Relaxed crystal structures

TiTa4W3 (Im-3m), no spin, relaxed in r2SCAN:
{"group": "Im-3m", "cell": {"a": 6.479}, "sites": [["Ti", "2a", 0, 0, 0], ["W", "6b", 0, 0.5, 0.5], ["Ta", "8c", 0.25, 0.25, 0.25]]}

Ta2Nb2W3 (I4/mmm), no spin, relaxed in r2SCAN:
{"group": "I4/mmm", "cell": {"a": 3.235, "c": 22.695}, "sites": [["W", "2a", 0, 0, 0], ["W", "4e", 0, 0, 0.1426], ["Nb", "4e", 0, 0, 0.2878], ["Ta", "4e", 0, 0, 0.4292]]}

Ta5W2Re (I4/mmm), no spin, relaxed in r2SCAN:
{"group": "I4/mmm", "cell": {"a": 6.469, "c": 6.463}, "sites": [["Ta", "2a", 0, 0, 0], ["Re", "2b", 0, 0, 0.5], ["W", "4c", 0, 0.5, 0], ["Ta", "8f", 0.25, 0.25, 0.25]]}
